Relaxed structures: ScPt5Pd2

One point defect at a time was put into ScPt5Pd2: Sc vacancy; Pt-on-Pd antisite. The perfect cell has 32 atoms. Its lattice was held, and the atoms relaxed.

ScPt5Pd2 (I4/mmm), relaxed in r2SCAN:
{"group": "I4/mmm", "cell": {"a": 3.948, "c": 15.857}, "sites": [["Pd", "4e", 0, 0, 0.254], ["Pt", "2b", 0, 0, 0.5], ["Pt", "8g", 0, 0.5, 0.1239], ["Sc", "2a", 0, 0, 0]]}

ScPt5Pd2 (started in I4/mmm), relaxed in PBEsol (doubtful: it relaxed to a cell whose proportions differ from the given one's by over 8%):
{"group": "Fmmm", "cell": {"a": 5.547, "b": 5.548, "c": 15.726}, "sites": [["Pd", "8i", 0, 0, 0.2534], ["Pt", "4b", 0, 0, 0.5], ["Pt", "16j", 0.25, 0.25, 0.1242], ["Sc", "4a", 0, 0, 0]]}

A neutral Sc vacancy in ScPt5Pd2 (I4/mmm), 32-atom cell, relaxed in r2SCAN:
{"group": "C2/m", "cell": {"a": 11.168, "b": 11.168, "c": 8.406, "beta": 109.4}, "sites": [["Pd", "4i", 0.127, 0, 0.5101], ["Pd", "4i", 0.128, 0.5, 0.5096], ["Pd", "8j", 0.1231, 0.2494, 0.4925], ["Pt", "4g", 0, 0.2438, 0], ["Pt", "4i", 0.2438, 0, 0.9994], ["Pt", "8j", 0.0612, 0.1228, 0.7559], ["Pt", "8j", 0.064, 0.3744, 0.7533], ["Pt", "8j", 0.1835, 0.1224, 0.2437], ["Pt", "8j", 0.1869, 0.374, 0.247], ["Sc", "2b", 0, 0.5, 0], ["Sc", "4e", 0.25, 0.25, 0]]}

A neutral Sc vacancy in ScPt5Pd2 (I4/mmm), 32-atom cell, relaxed in PBEsol (doubtful: it relaxed to a cell whose proportions differ from the given one's by over 8%):
{"group": "P-1", "cell": {"a": 7.845, "b": 7.845, "c": 8.338, "alpha": 103.6, "beta": 103.61, "gamma": 90.01}, "sites": [["Pd", "2i", 0.1261, 0.627, 0.5061], ["Pd", "2i", 0.1268, 0.1268, 0.5088], ["Pd", "2i", 0.3725, 0.3725, 0.4917], ["Pd", "2i", 0.373, 0.8739, 0.4939], ["Pt", "2i", 0.0613, 0.3063, 0.2447], ["Pt", "2i", 0.0618, 0.8162, 0.2451], ["Pt", "2i", 0.1838, 0.9382, 0.7549], ["Pt", "2i", 0.187, 0.439, 0.7523], ["Pt", "2i", 0.2442, 0.2442, 0.9994], ["Pt", "2i", 0.2443, 0.7557, 0], ["Pt", "2i", 0.3063, 0.0613, 0.2447], ["Pt", "2i", 0.3107, 0.5618, 0.2474], ["Pt", "2i", 0.4382, 0.6893, 0.7526], ["Pt", "2i", 0.439, 0.187, 0.7523], ["Sc", "1c", 0, 0.5, 0], ["Sc", "1d", 0.5, 0, 0], ["Sc", "1e", 0.5, 0.5, 0]]}

A neutral Pt-on-Pd antisite in ScPt5Pd2 (I4/mmm), 32-atom cell, relaxed in r2SCAN:
32
Lattice="7.897 0.0003 0 -0.0003 -7.897 0 1.9742 -1.9742 -7.9287" pbc="T T T"
Pt 3.947 -7.896 -7.924
Pt 7.898 -3.949 -7.927
Sc 5.923 -1.974 -7.927
Pt 1.974 -7.893 -5.961
Pt 5.923 -7.896 -5.968
Pt 3.944 -5.923 -5.961
Pt 7.901 -5.923 -5.961
Pt 1.975 -3.953 -5.961
Pt 5.922 -3.949 -5.968
Pt 3.947 -1.975 -5.968
Pt 7.898 -1.974 -5.968
Pd 3.95 -7.899 -4.026
Pd 7.896 -7.898 -4.028
Pd 3.95 -3.947 -4.028
Pd 7.896 -3.947 -4.027
Pt 1.974 -5.923 -3.887
Pd 5.922 -5.922 -3.902
Pd 1.974 -1.974 -3.902
Pd 5.922 -1.973 -3.906
Pt 1.974 -7.9 -1.964
Pt 5.922 -7.899 -1.963
Pt 3.951 -5.922 -1.964
Pt 7.894 -5.922 -1.965
Pt 1.974 -3.946 -1.965
Pt 5.922 -3.946 -1.964
Pt 3.95 -1.974 -1.963
Pt 7.894 -1.974 -1.964
Pt 5.923 -5.922 -0.004
Sc 3.949 -3.948 -0.002
Sc 7.897 -3.948 -0.003
Pt 1.973 -1.975 -0.004
Sc 7.897 0 -0.002

A neutral Pt-on-Pd antisite in ScPt5Pd2 (I4/mmm), 32-atom cell, relaxed in PBEsol (doubtful: it relaxed to a cell whose proportions differ from the given one's by over 8%):
32
Lattice="7.845 0.0008 -0.0003 -0.0008 -7.845 0.0003 1.9613 -1.9608 -7.8632" pbc="T T T"
Pt 3.921 -7.844 -7.858
Pt 7.845 -3.922 -7.862
Sc 5.884 -1.961 -7.862
Pt 1.961 -7.842 -5.907
Pt 5.883 -7.843 -5.912
Pt 3.919 -5.883 -5.907
Pt 7.848 -5.883 -5.907
Pt 1.962 -3.925 -5.907
Pt 5.883 -3.922 -5.913
Pt 3.922 -1.961 -5.912
Pt 7.846 -1.96 -5.913
Pd 3.924 -7.846 -3.984
Pd 7.843 -7.846 -3.986
Pd 3.924 -3.921 -3.986
Pd 7.843 -3.92 -3.986
Pt 1.961 -5.883 -3.867
Pd 5.883 -5.883 -3.878
Pd 1.961 -1.961 -3.878
Pd 5.883 -1.96 -3.881
Pt 1.96 -7.847 -1.953
Pt 5.883 -7.846 -1.953
Pt 3.924 -5.883 -1.953
Pt 7.842 -5.883 -1.954
Pt 1.961 -3.92 -1.954
Pt 5.883 -3.92 -1.953
Pt 3.924 -1.961 -1.953
Pt 7.843 -1.96 -1.953
Pt 5.884 -5.883 -0.003
Sc 3.922 -3.922 -0.003
Sc 7.844 -3.921 -0.003
Pt 1.96 -1.962 -0.003
Sc 7.845 0.001 -0.003
